Relaxed structures: Fm-3m Pt(100) on F-43m TaRuSb(100)

5 cells of Pt(100) on 2 of TaRuSb(100), with [031] along [001]; the film is strained by −1.3% and −1.3% in the plane and +2.1% along its normal. The learned potential PET-MAD placed the film on the substrate, for up to three pairs of terminations. DFT then relaxed up to 6 Å on each side of the interface, with the rest of the substrate held and the rest of the film rigid, and the same atoms of each slab alone.

The interface (Pt30Ru16Sb16Ta16), relaxed in r2SCAN+rVV10:
78
Lattice="4.342 4.342 0 -4.342 4.342 0 0 0 50.4" pbc="T T F"
Ru 0 6.51 7.543
Sb 0 0.266 8.558
Sb -0.002 4.067 8.556
Ta -2.034 6.514 8.886
Ta 2.028 6.514 8.887
Ru -2.171 4.342 10.311
Ru 2.17 4.343 10.309
Ta -0.001 0.015 11.799
Ta -0.001 4.331 11.799
Sb -2.167 6.513 11.857
Sb 2.165 6.512 11.856
Ru 0 2.171 13.352
Ru 0 6.513 13.352
Sb 0 0 14.887
Ta -2.171 2.171 14.887
Ta 2.171 2.171 14.887
Sb 0 4.342 14.887
Ru -2.171 4.342 16.422
Ru 2.171 4.342 16.422
Ta 0 0 17.957
Sb -2.171 2.171 17.957
Sb 2.171 2.171 17.957
Ta 0 4.342 17.957
Ru 0 2.171 19.492
Ru 0 6.513 19.492
Sb 0 0 21.027
Ta -2.171 2.171 21.027
Ta 2.171 2.171 21.027
Sb 0 4.342 21.027
Ru -2.171 4.342 22.562
Ru 2.171 4.342 22.562
Ta 0 0 24.098
Sb -2.171 2.171 24.098
Sb 2.171 2.171 24.098
Ta 0 4.342 24.098
Ru 0 2.171 25.633
Ru 0 6.513 25.633
Sb -4.338 4.341 27.172
Sb -0.003 4.342 27.172
Ta -2.166 6.514 27.162
Ta 2.166 6.512 27.162
Ru -2.171 4.342 28.725
Ru 2.171 4.342 28.683
Sb 2.162 2.202 30.193
Sb 2.18 6.481 30.193
Ta 0.035 0.041 30.296
Ta -0.034 4.3 30.298
Ru 0 2.169 31.646
Pt -0.001 6.514 31.692
Pt 2.074 3.033 32.949
Pt -0.875 4.238 32.919
Pt -3.461 4.445 32.919
Pt 2.265 5.66 32.952
Pt 0 2.171 34.706
Pt -2.602 3.031 34.977
Pt 3.491 3.912 34.974
Pt 0.851 4.773 34.976
Pt -1.739 5.655 34.974
Pt 1.728 3.029 36.93
Pt -0.857 3.897 36.93
Pt -3.485 4.788 36.929
Pt 2.614 5.656 36.93
Pt 0 6.514 36.952
Pt 0 2.171 38.927
Pt -2.605 3.04 38.927
Pt 3.474 3.908 38.927
Pt 0.868 4.777 38.927
Pt -1.737 5.645 38.927
Pt 1.737 3.04 40.928
Pt -0.868 3.908 40.928
Pt -3.474 4.777 40.928
Pt 2.605 5.645 40.928
Pt 0 6.513 40.928
Pt 0.001 2.173 42.879
Pt -2.605 3.041 42.879
Pt 3.474 3.91 42.879
Pt 0.869 4.778 42.879
Pt -1.736 5.646 42.879

The strained slab of Fm-3m Pt(100) alone (Pt30), relaxed in r2SCAN+rVV10:
30
Lattice="4.342 4.342 0 -4.342 4.342 0 0 0 23.04" pbc="T T F"
Pt 1.738 3.04 6.588
Pt -0.867 3.909 6.588
Pt -3.472 4.777 6.588
Pt 2.607 5.645 6.588
Pt 0.002 6.514 6.588
Pt 0.002 2.171 8.533
Pt -2.603 3.039 8.533
Pt 3.475 3.907 8.533
Pt 0.87 4.776 8.533
Pt -1.735 5.644 8.533
Pt 1.738 3.037 10.52
Pt -0.867 3.905 10.52
Pt -3.472 4.774 10.52
Pt 2.606 5.642 10.52
Pt 0.001 6.511 10.52
Pt 0.001 2.167 12.516
Pt -2.604 3.035 12.516
Pt 3.475 3.904 12.516
Pt 0.87 4.772 12.516
Pt -1.736 5.641 12.516
Pt 1.738 3.035 14.517
Pt -0.867 3.904 14.517
Pt -3.472 4.772 14.517
Pt 2.606 5.641 14.517
Pt 0.001 6.509 14.517
Pt 0.002 2.168 16.468
Pt -2.603 3.037 16.468
Pt 3.475 3.905 16.468
Pt 0.87 4.774 16.468
Pt -1.735 5.642 16.468
